Relaxed structures: Pnma SrSnO3(010) on Fm-3m CaS(100)

1 cell of SrSnO3(010) on 2 of CaS(100), with [100] along [001]; the film is strained by −0.6% and −0.6% in the plane and +0.6% along its normal. The learned potential PET-MAD placed the film on the substrate, for up to three pairs of terminations. DFT then relaxed up to 6 Å on each side of the interface, with the rest of the substrate held and the rest of the film rigid, and the same atoms of each slab alone.

The strained slab of Pnma SrSnO3(010) alone (30 O, 10 Sn and 10 Sr atoms), relaxed in r2SCAN+rVV10:
50
Lattice="4.0193 4.0193 0 -4.0193 4.0193 0 0 0 32" pbc="T T F"
O -1.69 4.016 6.754
O -0.011 6.356 6.76
Sn -1.986 5.991 7.018
Sn 1.965 6.06 7.018
O 0.001 1.831 7.209
O 1.824 4.028 7.211
Sr -0.063 3.908 8.949
O -2.214 2.306 9.015
Sr 3.9 3.964 8.951
O -1.726 5.827 9.015
O 1.723 4.032 10.745
O 0.005 1.73 10.752
Sn -2.002 2.02 11.04
Sn 2.012 2.025 11.04
O -1.717 4.031 11.309
O 0.003 6.33 11.303
O 1.71 2.244 13.059
Sr -3.889 4.112 13.059
Sr 0.09 4.159 13.06
O 2.222 5.729 13.059
O -1.724 4.03 14.808
O 0.004 6.322 14.816
Sn -2.005 2.022 15.092
Sn 2.014 2.022 15.092
O 0.005 1.74 15.366
O 1.736 4.033 15.377
O -2.212 2.336 17.124
Sr -0.082 3.902 17.125
Sr 3.895 3.949 17.125
O -1.703 5.82 17.124
O 0.005 1.741 18.881
O 1.738 4.033 18.872
Sn -2.005 2.022 19.156
Sn 2.014 2.022 19.156
O -1.726 4.031 19.44
O 0.004 6.322 19.431
O 1.71 2.225 21.187
Sr -3.886 4.13 21.161
Sr 0.102 4.16 21.162
O 2.21 5.731 21.186
O -1.648 4.025 22.956
O -0.001 6.399 22.959
Sn -2.007 2.007 23.225
Sn 2 2.02 23.226
O 0 1.642 23.428
O 1.635 4.027 23.437
Sr -0.185 3.955 25.086
Sr -0.066 7.862 25.084
O -2.144 2.278 25.247
O -1.756 5.899 25.248

The interface (14 Ca, 30 O, 14 S, 10 Sn and 10 Sr atoms), relaxed in r2SCAN+rVV10:
78
Lattice="4.0193 4.0193 0 -4.0193 4.0193 0 0 0 51.2" pbc="T T F"
S -2.006 2.008 6.567
Ca -4.016 4.017 6.649
Ca 0.003 4.017 6.649
S -2.006 6.027 6.567
Ca -2.007 2.009 9.407
S -4.019 4.019 9.442
S 0 4.019 9.442
Ca -2.007 6.028 9.407
Ca 0 0 12.265
S -2.01 2.01 12.265
S 2.01 2.01 12.265
Ca 0 4.019 12.265
S 0 0 15.107
Ca -2.01 2.01 15.107
Ca 2.01 2.01 15.107
S 0 4.019 15.107
Ca 0 0 17.949
S -2.01 2.01 17.949
S 2.01 2.01 17.949
Ca 0 4.019 17.949
S -0.003 0.008 20.806
Ca -2.012 2.017 20.761
S 0.007 4.016 20.806
Ca -2.003 6.027 20.761
S -2.027 2.038 23.56
S -1.982 6.013 23.56
Ca -0.019 0.024 23.712
Ca 0.023 4.002 23.712
O -0.112 0.192 26.114
O 0.187 3.905 26.114
Sr 1.906 1.998 26.38
Sr 1.998 5.929 26.381
O -2.001 3.783 28.011
O -0.238 6.039 28.006
Sn -4.004 4.02 28.168
Sn 0 4.037 28.167
O 0.24 2.019 28.428
O 2.017 4.261 28.425
Sr -1.893 2.099 30.223
Sr 2.099 2.128 30.221
O -0.275 4.228 30.215
O 0.201 7.759 30.215
O 0.285 2.013 31.955
O 2.012 4.306 31.963
Sn 0.004 0.005 32.239
Sn 0.003 4.024 32.238
O -2.005 3.742 32.513
O -0.274 6.035 32.524
O -0.203 0.319 34.271
O 0.306 3.803 34.27
Sr -2.093 5.905 34.271
Sr 1.885 5.951 34.272
O -2.005 3.743 36.028
O -0.273 6.035 36.018
Sn 0.004 0.005 36.303
Sn 0.004 4.024 36.303
O 0.283 2.014 36.587
O 2.012 4.305 36.577
Sr -1.881 2.095 38.335
Sr 2.099 2.142 38.336
O -0.3 4.246 38.335
O 0.211 7.731 38.335
O 0.285 2.013 40.084
O 2.012 4.306 40.092
Sn -4.013 4.021 40.358
Sn 0.001 4.026 40.358
O -2.007 3.729 40.643
O -0.289 6.033 40.653
O -0.205 0.297 42.378
O 0.288 3.806 42.379
Sr -2.078 5.906 42.448
Sr 1.887 5.962 42.445
O -2.009 3.82 44.182
O -0.197 6.031 44.181
Sn 0.022 3.972 44.384
Sn 3.972 4.041 44.384
O 0.333 1.995 44.644
O 2 4.356 44.635

The strained slab of Pnma SrSnO3(010) alone (30 O, 10 Sn and 10 Sr atoms), relaxed in r2SCAN+rVV10:
50
Lattice="4.0193 4.0193 0 -4.0193 4.0193 0 0 0 32" pbc="T T F"
O -0.129 0.27 6.753
O 0.263 3.891 6.752
Sr 1.826 1.95 6.917
Sr 1.948 5.85 6.918
O -2.007 3.649 8.573
O -0.373 6.035 8.568
Sn -4.014 4.014 8.772
Sn -0.008 4.028 8.772
O 0.358 2.014 9.042
O 2.011 4.381 9.04
Sr -1.875 2.115 10.837
Sr 2.112 2.147 10.836
O -0.292 4.23 10.816
O 0.202 7.744 10.816
O 0.288 2.018 12.56
O 2.015 4.311 12.568
Sn 0.007 0.01 12.844
Sn 0.006 4.029 12.844
O -2.002 3.747 13.118
O -0.272 6.04 13.129
O -0.2 0.324 14.876
O 0.309 3.808 14.876
Sr -2.09 5.91 14.877
Sr 1.888 5.956 14.877
O -2.002 3.748 16.633
O -0.27 6.04 16.624
Sn 0.007 0.01 16.908
Sn 0.007 4.029 16.908
O 0.286 2.019 17.192
O 2.015 4.31 17.183
Sr -1.878 2.1 18.94
Sr 2.102 2.147 18.941
O -0.297 4.251 18.94
O 0.214 7.736 18.94
O 0.288 2.018 20.689
O 2.015 4.311 20.697
Sn -4.01 4.026 20.963
Sn 0.004 4.031 20.963
O -2.004 3.734 21.248
O -0.286 6.038 21.258
O -0.203 0.302 22.983
O 0.291 3.811 22.984
Sr -2.076 5.911 23.053
Sr 1.89 5.967 23.05
O -2.006 3.825 24.787
O -0.194 6.036 24.786
Sn 0.025 3.977 24.989
Sn 3.975 4.046 24.989
O 0.336 2 25.249
O 2.003 4.361 25.24
